Relaxed structures: P-3m1 Pr2O3(0001) on F-43m ZnSe(111)A

4 cells of Pr2O3(0001) on 4 of ZnSe(111)A, with [1-210] along [10-1]; the film is strained by +2.8% and +2.8% in the plane and −3.9% along its normal. The learned potential PET-MAD placed the film on the substrate, for up to three pairs of terminations. DFT then relaxed up to 6 Å on each side of the interface, with the rest of the substrate held and the rest of the film rigid, and the same atoms of each slab alone.

The strained slab of P-3m1 Pr2O3(0001) alone (36 O and 24 Pr atoms), relaxed in r2SCAN+rVV10:
60
Lattice="7.9828 0 0 -3.9914 6.9133 0 0 0 30.24" pbc="T T F"
O -1.981 3.454 7.28
O 1.968 3.455 7.286
O -0.007 6.875 7.282
O 3.984 6.9 7.503
Pr -0.007 2.336 7.907
Pr 3.986 2.288 7.872
Pr -1.965 5.723 7.906
Pr 1.95 5.725 7.908
O -0.01 4.596 9.309
O 2.093 1.198 9.368
O 5.873 1.202 9.365
O 3.988 4.479 9.367
Pr 3.984 0.02 10.772
Pr 2.018 3.427 10.772
Pr 5.953 3.428 10.772
Pr 3.986 6.899 10.754
O -0.006 2.276 11.343
O -2.015 5.756 11.346
O 2.002 5.756 11.343
O 3.985 2.292 11.427
O 1.989 3.444 13.149
O 5.98 3.444 13.149
O -0.007 6.901 13.149
O 3.985 6.901 13.149
Pr -0.007 2.292 13.745
Pr 3.985 2.292 13.745
Pr -2.002 5.749 13.745
Pr 1.989 5.749 13.745
O 1.989 1.139 15.164
O 5.981 1.139 15.164
O -0.007 4.595 15.164
O 3.985 4.595 15.164
Pr 1.989 3.444 16.583
Pr 5.98 3.444 16.583
Pr -0.007 6.901 16.583
Pr 3.984 6.901 16.583
O -0.007 2.292 17.18
O 3.984 2.292 17.18
O -2.003 5.748 17.18
O 1.989 5.748 17.18
O 1.989 3.446 18.977
O 5.981 3.446 18.977
O -0.006 6.903 18.977
O 3.985 6.903 18.977
Pr -0.006 2.289 19.612
Pr 3.986 2.289 19.612
Pr -2.002 5.745 19.612
Pr 1.99 5.745 19.612
O 1.985 1.146 21.059
O 5.976 1.146 21.059
O -0.011 4.602 21.059
O 3.981 4.602 21.059
Pr 1.995 3.438 22.561
Pr 5.987 3.438 22.561
Pr 0 6.895 22.561
Pr 3.991 6.895 22.561
O -0.003 2.289 23.144
O 3.989 2.289 23.144
O -1.998 5.745 23.144
O 1.993 5.745 23.144

The interface (36 O, 24 Pr, 28 Se and 28 Zn atoms), relaxed in r2SCAN+rVV10:
116
Lattice="7.9828 0 0 -3.9914 6.9133 0 0 0 53.76" pbc="T T F"
Se 3.997 2.266 7.239
Se -1.95 5.787 7.245
Se 1.966 5.786 7.241
Zn 4 0.006 8.219
Zn 2.423 3.704 8.267
Zn 5.571 3.703 8.268
Zn 3.998 6.431 8.267
Se 0.004 0.018 10.642
Se 1.983 3.449 10.641
Se -1.98 3.45 10.645
Se 3.994 0.002 10.668
Zn 2.017 1.144 11.465
Zn 5.972 1.144 11.464
Zn 0.002 4.631 11.464
Zn 3.991 4.611 11.473
Se 1.996 1.152 13.911
Se 5.987 1.152 13.911
Se 0 4.609 13.911
Se 3.991 4.609 13.911
Zn 0 2.304 14.725
Zn 3.991 2.304 14.725
Zn -1.996 5.761 14.725
Zn 1.996 5.761 14.725
Se 0 2.304 17.17
Se 3.991 2.304 17.17
Se -1.996 5.761 17.17
Se 1.996 5.761 17.17
Zn 0 0 17.985
Zn 3.991 0 17.985
Zn -1.996 3.457 17.985
Zn 1.996 3.457 17.985
Se 0 0 20.429
Se 3.991 0 20.429
Se -1.996 3.457 20.429
Se 1.996 3.457 20.429
Zn 1.996 1.152 21.244
Zn 5.987 1.152 21.244
Zn 0 4.609 21.244
Zn 3.991 4.609 21.244
Se 1.996 1.152 23.688
Se 5.987 1.152 23.688
Se 0 4.609 23.688
Se 3.991 4.609 23.688
Zn -0.008 2.309 24.221
Zn 4.014 2.308 24.579
Zn -1.987 5.74 24.579
Zn 2.007 5.755 24.619
Se -0.259 2.458 26.547
Se 4.025 2.249 27.064
Se -1.925 5.769 27.064
Se 2.082 5.717 27.187
Zn 0.134 0.259 27.529
Zn 1.842 3.221 27.527
Zn -1.993 3.462 28.02
Zn 0.058 6.888 28.127
Se 0.98 1.747 29.338
O -1.814 3.361 29.934
O 0.31 6.745 30.052
Pr 6.45 0.952 31.06
Pr 0.416 4.327 31.059
Pr 4.574 4.285 31.319
Pr 2.608 0.811 31.408
O 2.529 3.233 31.535
O -3.521 6.582 31.537
O 4.83 1.942 32.44
O -1.252 5.234 32.439
O 1.912 5.821 32.493
O -0.034 2.337 32.571
Pr 2.224 3.345 33.953
Pr -3.769 6.792 33.954
Pr -1.608 3.246 34.062
Pr 0.409 6.69 34.058
O 2.306 0.986 34.289
O 4.272 4.46 34.39
O 6.337 0.948 34.754
O 0.363 4.428 34.754
O -1.652 3.271 36.454
O 2.34 3.271 36.454
O -3.647 6.728 36.454
O 0.344 6.728 36.454
Pr 2.34 0.967 37.05
Pr 6.331 0.967 37.05
Pr 0.344 4.423 37.05
Pr 4.336 4.423 37.05
O 0.343 2.118 38.468
O 4.335 2.118 38.468
O -1.652 5.575 38.468
O 2.339 5.575 38.468
Pr -1.652 3.271 39.888
Pr 2.34 3.271 39.888
Pr -3.647 6.728 39.888
Pr 0.344 6.728 39.888
O 2.34 0.966 40.484
O 6.331 0.966 40.484
O 0.344 4.423 40.484
O 4.335 4.423 40.484
O -1.65 3.272 42.281
O 2.342 3.272 42.281
O -3.645 6.728 42.281
O 0.346 6.728 42.281
Pr 2.337 0.964 42.916
Pr 6.329 0.964 42.916
Pr 0.342 4.421 42.916
Pr 4.333 4.421 42.916
O 0.347 2.125 44.364
O 4.339 2.125 44.364
O -1.648 5.582 44.364
O 2.343 5.582 44.364
Pr -1.654 3.262 45.866
Pr 2.338 3.262 45.866
Pr -3.649 6.719 45.866
Pr 0.342 6.719 45.866
O 2.339 0.961 46.448
O 6.331 0.961 46.448
O 0.343 4.418 46.448
O 4.335 4.418 46.448
